Relaxed point defects in NaLiBe3O4 (I4/m)

Each is one defect in a periodic cell, named by the atoms that it adds and removes. Nearby atoms may have rearranged, and its site needn't be the most stable one. Unless it was free, the lattice is the bulk crystal's, which may come from another functional.

One O vacancy (Be36Li12Na12O47), relaxed in r2SCAN:
107
Lattice="0 9.9862 0 -9.9862 0 0 4.9931 -4.9931 8.5252" pbc="T T T"
Na -0.007 0.011 0
O -3.011 1.074 0
Li -7.41 1.436 0
O -5.658 1.917 0
Be -4.039 2.348 0
Li -1.409 2.676 0
O -8.916 3.007 0
Be -7.653 4.055 0
Na -4.984 4.98 0
O -8.063 5.664 0
Be -2.303 5.872 0
O -1.078 6.984 0
Li -8.561 7.408 0
Be -5.927 7.644 0
O -4.317 8.06 0
Li -2.564 8.528 0
O -6.982 8.903 0
O -4.102 3.283 1.344
O -6.709 4.093 1.333
O -3.264 5.862 1.324
O -5.878 6.696 1.332
Be -7.804 -0.712 1.409
Na -4.988 0.001 1.412
Be -2.187 0.721 1.403
Be 0.705 2.189 1.413
Be -5.709 2.808 1.428
Be -7.168 5.703 1.428
Be -4.272 7.166 1.423
Be -0.712 7.803 1.412
O -8.279 0.901 1.506
O -0.905 1.728 1.501
Be -2.824 4.284 1.467
Na 0.042 5.02 1.452
O -9.089 8.276 1.508
O -1.709 9.093 1.506
Be -2.657 -0.943 2.836
O -6.906 -0.666 2.832
Na -0.005 0.004 2.835
O -3.084 0.663 2.84
Be -7.329 0.94 2.837
O -6.072 1.993 2.843
Be -0.945 2.662 2.843
O 0.663 3.084 2.846
Li -7.571 3.558 2.845
O -7.989 6.073 2.84
Li -2.405 6.401 2.842
O -0.665 6.905 2.841
Be 0.941 7.331 2.84
Li -6.415 7.57 2.839
O -3.908 7.978 2.834
Li -3.573 2.408 2.85
O -2.002 3.912 2.869
Na -5.002 4.989 2.85
O 0.892 -1.71 4.168
O -1.715 -0.899 4.171
O 1.71 0.895 4.169
O -0.897 1.708 4.172
Be -0.715 -2.183 4.265
Be 2.176 -0.714 4.255
Na -5.001 -0.002 4.251
Be -2.185 0.71 4.268
Be 0.713 2.179 4.271
Be -5.708 2.81 4.26
Be -2.817 4.279 4.27
Na -0.008 4.991 4.275
Be -7.178 5.703 4.257
Be -4.28 7.172 4.255
O -4.102 3.283 4.357
O -6.708 4.094 4.354
O -3.283 5.888 4.357
O -5.89 6.701 4.353
O -1.079 -3 5.682
Li 1.42 -2.585 5.675
Be -5.938 -2.331 5.682
O -4.33 -1.909 5.679
Li -2.578 -1.435 5.68
O 2.991 -1.081 5.657
Na -0.009 -0.004 5.675
O -2.996 1.08 5.686
Li 2.588 1.408 5.683
O -5.658 1.912 5.684
Be -4.052 2.337 5.685
Li -1.422 2.577 5.686
O 1.085 2.985 5.692
Be 2.336 4.05 5.689
O -1.913 4.327 5.693
Na -4.998 4.997 5.69
O 1.909 5.656 5.685
Be -2.336 5.934 5.689
O -3.286 -4.092 7.019
O 4.088 -3.265 7.024
O -4.096 3.283 7.018
O 3.284 4.1 7.019
Be -4.288 -2.805 7.112
Be -0.716 -2.185 7.097
Be 2.169 -0.709 7.059
Na -4.951 0.027 7.074
Be -2.175 0.71 7.098
Be 0.721 2.173 7.103
Be -5.705 2.81 7.114
Be -2.811 4.281 7.116
Na 0.005 4.994 7.113
Be 2.806 5.714 7.122
O 0.891 -1.71 7.181
O -1.716 -0.9 7.192
O 1.729 0.869 7.201
O -0.885 1.702 7.193
